Relaxed structures from a DFT study of Fe on Ir's site in Ir (Fm-3m)

They can include metastable forms and reference structures, such as a clean host or a free molecule. Learned potentials proposed many of the starting structures, and made any amorphous part.

A periodic cell (FeIr107, net moment 2.3 μB), relaxed in PBEsol:
108
Lattice="0 0 11.4899 11.4899 0 0 0 11.4899 0" pbc="T T T"
Ir 3.837 0 0
Fe 7.66 0 0
Ir 11.483 0 0
Ir 1.915 1.914 0
Ir 5.761 1.899 0
Ir 9.559 1.899 0
Ir -0.001 3.829 0
Ir 3.831 3.829 0
Ir 7.66 3.823 0
Ir 1.915 5.745 0
Ir 5.746 5.745 0
Ir 9.574 5.745 0
Ir -0.001 7.661 0
Ir 3.831 7.661 0
Ir 7.66 7.667 0
Ir 1.915 9.576 0
Ir 5.761 9.591 0
Ir 9.559 9.591 0
Ir 1.915 0 1.914
Ir 5.761 0 1.899
Ir 9.559 0 1.899
Ir 3.833 1.914 1.914
Ir 7.66 1.899 1.899
Ir 11.487 1.914 1.914
Ir 1.915 3.83 1.916
Ir 5.746 3.827 1.914
Ir 9.574 3.827 1.914
Ir 0 5.745 1.916
Ir 3.83 5.745 1.916
Ir 7.66 5.745 1.914
Ir 1.915 7.66 1.916
Ir 5.746 7.663 1.914
Ir 9.574 7.663 1.914
Ir 3.833 9.575 1.914
Ir 7.66 9.591 1.899
Ir 11.487 9.575 1.914
Ir -0.001 0 3.829
Ir 3.831 0 3.829
Ir 7.66 0 3.823
Ir 1.915 1.916 3.83
Ir 5.746 1.914 3.827
Ir 9.574 1.914 3.827
Ir 3.831 3.829 3.829
Ir 7.66 3.829 3.829
Ir 11.489 3.829 3.829
Ir 1.915 5.745 3.831
Ir 5.744 5.745 3.83
Ir 9.576 5.745 3.83
Ir 3.831 7.661 3.829
Ir 7.66 7.661 3.829
Ir 11.489 7.661 3.829
Ir 1.915 9.574 3.83
Ir 5.746 9.575 3.827
Ir 9.574 9.575 3.827
Ir 1.915 0 5.745
Ir 5.746 0 5.745
Ir 9.574 0 5.745
Ir 0 1.916 5.745
Ir 3.83 1.916 5.745
Ir 7.66 1.914 5.745
Ir 1.915 3.831 5.745
Ir 5.744 3.83 5.745
Ir 9.576 3.83 5.745
Ir 0.001 5.745 5.745
Ir 3.829 5.745 5.745
Ir 7.66 5.745 5.745
Ir 1.915 7.659 5.745
Ir 5.744 7.66 5.745
Ir 9.576 7.66 5.745
Ir 0 9.574 5.745
Ir 3.83 9.574 5.745
Ir 7.66 9.576 5.745
Ir -0.001 0 7.661
Ir 3.831 0 7.661
Ir 7.66 0 7.667
Ir 1.915 1.916 7.66
Ir 5.746 1.914 7.663
Ir 9.574 1.914 7.663
Ir 3.831 3.829 7.661
Ir 7.66 3.829 7.661
Ir 11.489 3.829 7.661
Ir 1.915 5.745 7.659
Ir 5.744 5.745 7.66
Ir 9.576 5.745 7.66
Ir 3.831 7.661 7.661
Ir 7.66 7.661 7.661
Ir 11.489 7.661 7.661
Ir 1.915 9.574 7.66
Ir 5.746 9.575 7.663
Ir 9.574 9.575 7.663
Ir 1.915 0 9.576
Ir 5.761 0 9.591
Ir 9.559 0 9.591
Ir 3.833 1.914 9.575
Ir 7.66 1.899 9.591
Ir 11.487 1.914 9.575
Ir 1.915 3.83 9.574
Ir 5.746 3.827 9.575
Ir 9.574 3.827 9.575
Ir 0 5.745 9.574
Ir 3.83 5.745 9.574
Ir 7.66 5.745 9.576
Ir 1.915 7.66 9.574
Ir 5.746 7.663 9.575
Ir 9.574 7.663 9.575
Ir 3.833 9.575 9.575
Ir 7.66 9.591 9.591
Ir 11.487 9.575 9.575

A periodic cell (FeIr107, net moment 3.6 μB), relaxed in r2SCAN:
108
Lattice="0 0 11.534 11.534 0 0 0 11.534 0" pbc="T T T"
Ir 3.855 0 0
Fe 7.689 0 0
Ir 11.524 0 0
Ir 1.922 1.921 0
Ir 5.777 1.912 0
Ir 9.601 1.912 0
Ir 0.005 3.849 0
Ir 3.84 3.849 0
Ir 7.689 3.835 0
Ir 1.922 5.767 0
Ir 5.769 5.767 0
Ir 9.61 5.767 0
Ir 0.005 7.684 0
Ir 3.84 7.684 0
Ir 7.689 7.699 0
Ir 1.922 9.613 0
Ir 5.777 9.622 0
Ir 9.601 9.622 0
Ir 1.922 0 1.921
Ir 5.777 0 1.912
Ir 9.601 0 1.912
Ir 3.848 1.922 1.922
Ir 7.689 1.912 1.912
Ir 11.531 1.922 1.922
Ir 1.922 3.845 1.925
Ir 5.767 3.842 1.922
Ir 9.612 3.842 1.922
Ir 0 5.767 1.925
Ir 3.845 5.767 1.925
Ir 7.689 5.767 1.921
Ir 1.922 7.689 1.925
Ir 5.767 7.692 1.922
Ir 9.612 7.692 1.922
Ir 3.848 9.612 1.922
Ir 7.689 9.622 1.912
Ir 11.531 9.612 1.922
Ir 0.005 0 3.849
Ir 3.84 0 3.849
Ir 7.689 0 3.835
Ir 1.922 1.925 3.845
Ir 5.767 1.922 3.842
Ir 9.612 1.922 3.842
Ir 3.846 3.843 3.843
Ir 7.689 3.849 3.849
Ir 11.532 3.843 3.843
Ir 1.922 5.767 3.846
Ir 5.765 5.767 3.845
Ir 9.614 5.767 3.845
Ir 3.846 7.691 3.843
Ir 7.689 7.684 3.849
Ir 11.532 7.691 3.843
Ir 1.922 9.609 3.845
Ir 5.767 9.612 3.842
Ir 9.612 9.612 3.842
Ir 1.922 0 5.767
Ir 5.769 0 5.767
Ir 9.61 0 5.767
Ir 0 1.925 5.767
Ir 3.845 1.925 5.767
Ir 7.689 1.921 5.767
Ir 1.922 3.846 5.767
Ir 5.765 3.845 5.767
Ir 9.614 3.845 5.767
Ir 0.002 5.767 5.767
Ir 3.843 5.767 5.767
Ir 7.689 5.767 5.767
Ir 1.922 7.688 5.767
Ir 5.765 7.689 5.767
Ir 9.614 7.689 5.767
Ir 0 9.609 5.767
Ir 3.845 9.609 5.767
Ir 7.689 9.613 5.767
Ir 0.005 0 7.684
Ir 3.84 0 7.684
Ir 7.689 0 7.699
Ir 1.922 1.925 7.689
Ir 5.767 1.922 7.692
Ir 9.612 1.922 7.692
Ir 3.846 3.843 7.691
Ir 7.689 3.849 7.684
Ir 11.532 3.843 7.691
Ir 1.922 5.767 7.688
Ir 5.765 5.767 7.689
Ir 9.614 5.767 7.689
Ir 3.846 7.691 7.691
Ir 7.689 7.684 7.684
Ir 11.532 7.691 7.691
Ir 1.922 9.609 7.689
Ir 5.767 9.612 7.692
Ir 9.612 9.612 7.692
Ir 1.922 0 9.613
Ir 5.777 0 9.622
Ir 9.601 0 9.622
Ir 3.848 1.922 9.612
Ir 7.689 1.912 9.622
Ir 11.531 1.922 9.612
Ir 1.922 3.845 9.609
Ir 5.767 3.842 9.612
Ir 9.612 3.842 9.612
Ir 0 5.767 9.609
Ir 3.845 5.767 9.609
Ir 7.689 5.767 9.613
Ir 1.922 7.689 9.609
Ir 5.767 7.692 9.612
Ir 9.612 7.692 9.612
Ir 3.848 9.612 9.612
Ir 7.689 9.622 9.622
Ir 11.531 9.612 9.612

A periodic cell (FeIr107, net moment 2.9 μB), relaxed in RPBE:
108
Lattice="0 0 11.6576 11.6576 0 0 0 11.6576 0" pbc="T T T"
Ir 3.894 0 0
Fe 7.772 0 0
Ir 11.649 0 0
Ir 1.943 1.941 0
Ir 5.841 1.931 0
Ir 9.702 1.931 0
Ir 0.002 3.888 0
Ir 3.884 3.888 0
Ir 7.772 3.877 0
Ir 1.943 5.829 0
Ir 5.83 5.829 0
Ir 9.713 5.829 0
Ir 0.002 7.77 0
Ir 3.884 7.77 0
Ir 7.772 7.78 0
Ir 1.943 9.716 0
Ir 5.841 9.727 0
Ir 9.702 9.727 0
Ir 1.943 0 1.941
Ir 5.841 0 1.931
Ir 9.702 0 1.931
Ir 3.889 1.943 1.943
Ir 7.772 1.931 1.931
Ir 11.654 1.943 1.943
Ir 1.943 3.886 1.945
Ir 5.829 3.883 1.943
Ir 9.715 3.883 1.943
Ir 0 5.829 1.945
Ir 3.886 5.829 1.945
Ir 7.772 5.829 1.941
Ir 1.943 7.772 1.945
Ir 5.829 7.775 1.943
Ir 9.715 7.775 1.943
Ir 3.889 9.715 1.943
Ir 7.772 9.727 1.931
Ir 11.654 9.715 1.943
Ir 0.002 0 3.888
Ir 3.884 0 3.888
Ir 7.772 0 3.877
Ir 1.943 1.945 3.886
Ir 5.829 1.943 3.883
Ir 9.715 1.943 3.883
Ir 3.887 3.885 3.885
Ir 7.772 3.888 3.888
Ir 11.656 3.885 3.885
Ir 1.943 5.829 3.887
Ir 5.827 5.829 3.886
Ir 9.716 5.829 3.886
Ir 3.887 7.773 3.885
Ir 7.772 7.77 3.888
Ir 11.656 7.773 3.885
Ir 1.943 9.713 3.886
Ir 5.829 9.715 3.883
Ir 9.715 9.715 3.883
Ir 1.943 0 5.829
Ir 5.83 0 5.829
Ir 9.713 0 5.829
Ir 0 1.945 5.829
Ir 3.886 1.945 5.829
Ir 7.772 1.941 5.829
Ir 1.943 3.887 5.829
Ir 5.827 3.886 5.829
Ir 9.716 3.886 5.829
Ir 0.001 5.829 5.829
Ir 3.885 5.829 5.829
Ir 7.772 5.829 5.829
Ir 1.943 7.771 5.829
Ir 5.827 7.772 5.829
Ir 9.716 7.772 5.829
Ir 0 9.713 5.829
Ir 3.886 9.713 5.829
Ir 7.772 9.716 5.829
Ir 0.002 0 7.77
Ir 3.884 0 7.77
Ir 7.772 0 7.78
Ir 1.943 1.945 7.772
Ir 5.829 1.943 7.775
Ir 9.715 1.943 7.775
Ir 3.887 3.885 7.773
Ir 7.772 3.888 7.77
Ir 11.656 3.885 7.773
Ir 1.943 5.829 7.771
Ir 5.827 5.829 7.772
Ir 9.716 5.829 7.772
Ir 3.887 7.773 7.773
Ir 7.772 7.77 7.77
Ir 11.656 7.773 7.773
Ir 1.943 9.713 7.772
Ir 5.829 9.715 7.775
Ir 9.715 9.715 7.775
Ir 1.943 0 9.716
Ir 5.841 0 9.727
Ir 9.702 0 9.727
Ir 3.889 1.943 9.715
Ir 7.772 1.931 9.727
Ir 11.654 1.943 9.715
Ir 1.943 3.886 9.713
Ir 5.829 3.883 9.715
Ir 9.715 3.883 9.715
Ir 0 5.829 9.713
Ir 3.886 5.829 9.713
Ir 7.772 5.829 9.716
Ir 1.943 7.772 9.713
Ir 5.829 7.775 9.715
Ir 9.715 7.775 9.715
Ir 3.889 9.715 9.715
Ir 7.772 9.727 9.727
Ir 11.654 9.715 9.715
